Relaxed surfaces of Nb3ReOs (R-3m)

Miller indices refer to the conventional cell with roughly a = 4.5 Å, c = 27.7 Å. A slab's termination, or an adsorbate's site, needn't be the most stable one. Unless it was free, the lattice is the bulk crystal's, which may come from another functional.

A (0 1 -1 11) slab (60 Nb, 20 Os and 20 Re atoms), relaxed in r2SCAN:
100
Lattice="9.0482 0 0 2.262 17.0808 0 0 0 25.377" pbc="T T F"
Nb 9.048 7.471 7.583
Os 2.259 12.32 7.934
Os 6.79 12.328 7.937
Nb 4.518 17.072 8.014
Nb 9.055 17.064 8.005
Re 4.525 4.745 8.263
Re 9.047 4.818 8.281
Nb 2.344 9.58 8.306
Nb 6.704 9.582 8.307
Nb 4.524 14.503 8.381
Nb 9.048 14.512 8.358
Nb 4.528 2.186 8.708
Nb 9.044 2.206 8.706
Re 2.156 7.031 8.92
Re 6.893 7.033 8.92
Nb 4.523 11.739 9.049
Nb 9.049 11.676 9.056
Os 2.261 16.566 9.327
Os 6.786 16.562 9.323
Nb 2.275 4.212 9.434
Nb 6.773 4.215 9.437
Os 4.524 9.037 9.689
Os 9.049 9.035 9.662
Nb 2.255 13.841 9.93
Nb 6.793 13.842 9.932
Re 2.264 1.516 10.125
Re 6.784 1.515 10.123
Nb 4.523 6.293 10.245
Nb 9.049 6.248 10.357
Nb 2.253 11.077 10.6
Nb 6.795 11.077 10.6
Nb 4.526 15.869 10.813
Nb 9.046 15.872 10.813
Re 4.524 3.555 10.997
Re 9.048 3.555 11
Nb 2.248 8.359 11.194
Nb 6.8 8.359 11.194
Os 4.523 13.217 11.405
Os 9.05 13.217 11.397
Nb 4.524 0.886 11.611
Nb 9.048 0.883 11.612
Os 2.275 5.661 11.809
Os 6.773 5.663 11.809
Nb 4.524 10.488 12.061
Nb 9.047 10.495 12.113
Re 2.261 15.289 12.297
Re 6.787 15.289 12.301
Nb 2.262 2.996 12.453
Nb 6.787 2.994 12.453
Nb 4.524 7.797 12.672
Nb 9.048 7.802 12.705
Nb 2.262 12.603 12.924
Nb 6.786 12.605 12.924
Re 2.263 0.31 13.08
Re 6.785 0.31 13.076
Nb 4.525 5.104 13.265
Nb 9.048 5.111 13.316
Os 2.249 9.938 13.568
Os 6.8 9.936 13.568
Nb 4.524 14.716 13.765
Nb 9.048 14.713 13.766
Os 4.523 2.382 13.98
Os 9.049 2.382 13.972
Nb 2.276 7.24 14.183
Nb 6.772 7.24 14.183
Re 4.524 12.044 14.377
Re 9.049 12.044 14.38
Nb 2.26 16.81 14.564
Nb 6.788 16.808 14.564
Nb 2.271 4.522 14.777
Nb 6.777 4.522 14.777
Nb 4.524 9.351 15.02
Nb 9.049 9.306 15.132
Re 2.26 14.083 15.252
Re 6.788 14.084 15.254
Nb 2.269 1.758 15.447
Nb 6.779 1.757 15.445
Os 4.524 6.564 15.715
Os 9.048 6.562 15.688
Nb 2.249 11.387 15.943
Nb 6.8 11.384 15.94
Os 4.525 16.114 16.05
Os 9.048 16.118 16.054
Nb 4.523 3.923 16.321
Nb 9.049 3.86 16.328
Re 2.368 8.568 16.457
Re 6.679 8.566 16.457
Nb 4.528 13.393 16.671
Nb 9.045 13.413 16.669
Nb 4.525 1.087 17.019
Nb 9.048 1.096 16.996
Nb 2.18 6.019 17.071
Nb 6.868 6.017 17.07
Re 4.525 10.781 17.096
Re 9.048 10.854 17.114
Os 2.265 3.279 17.443
Os 6.783 3.271 17.441
Nb 2.269 15.608 17.363
Nb 6.779 15.615 17.372
Nb 4.524 8.128 17.794
